Relaxed crystal structures

HfRh6Al5 (Cmmm), relaxed in r2SCAN:
{"group": "Cmmm", "cell": {"a": 4.224, "b": 12.668, "c": 6.256}, "sites": [["Hf", "2a", 0, 0, 0], ["Rh", "4l", 0, 0.5, 0.2612], ["Rh", "8n", 0, 0.1692, 0.2563], ["Al", "2d", 0, 0, 0.5], ["Al", "4i", 0, 0.3295, 0], ["Al", "4j", 0, 0.3345, 0.5]]}

Sc5HfRh6 (Cmmm), relaxed in r2SCAN:
{"group": "Cmmm", "cell": {"a": 4.549, "b": 13.644, "c": 6.458}, "sites": [["Hf", "2a", 0, 0, 0], ["Rh", "4l", 0, 0.5, 0.2458], ["Rh", "8n", 0, 0.1648, 0.2491], ["Sc", "2d", 0, 0, 0.5], ["Sc", "4i", 0, 0.3316, 0], ["Sc", "4j", 0, 0.3332, 0.5]]}

Hf2Rh3In2 (Pn-3m), relaxed in r2SCAN:
{"group": "Pn-3m", "origin": 2, "cell": {"a": 6.385}, "sites": [["Hf", "4b", 0, 0, 0], ["In", "4c", 0.5, 0.5, 0.5], ["Rh", "6d", 0.25, 0.75, 0.75]]}

HfNi2Rh (P4/mmm), relaxed in r2SCAN:
{"group": "P4/mmm", "cell": {"a": 3.752, "c": 3.835}, "sites": [["Hf", "1a", 0, 0, 0], ["Ni", "2e", 0, 0.5, 0.5], ["Rh", "1c", 0.5, 0.5, 0]]}

HfRhCu2 (P4/mmm), relaxed in r2SCAN:
{"group": "P4/mmm", "cell": {"a": 3.791, "c": 3.994}, "sites": [["Hf", "1a", 0, 0, 0], ["Cu", "2e", 0, 0.5, 0.5], ["Rh", "1c", 0.5, 0.5, 0]]}

HfNi2Rh (P4/mmm), relaxed in PBEsol:
{"group": "P4/mmm", "cell": {"a": 3.755, "c": 3.763}, "sites": [["Hf", "1a", 0, 0, 0], ["Ni", "2e", 0, 0.5, 0.5], ["Rh", "1c", 0.5, 0.5, 0]]}

HfRh2Sn2 (I4/mmm), relaxed in r2SCAN:
{"group": "I4/mmm", "cell": {"a": 3.217, "c": 19.024}, "sites": [["Hf", "2a", 0, 0, 0], ["Rh", "4e", 0, 0, 0.4191], ["Sn", "4e", 0, 0, 0.1748]]}
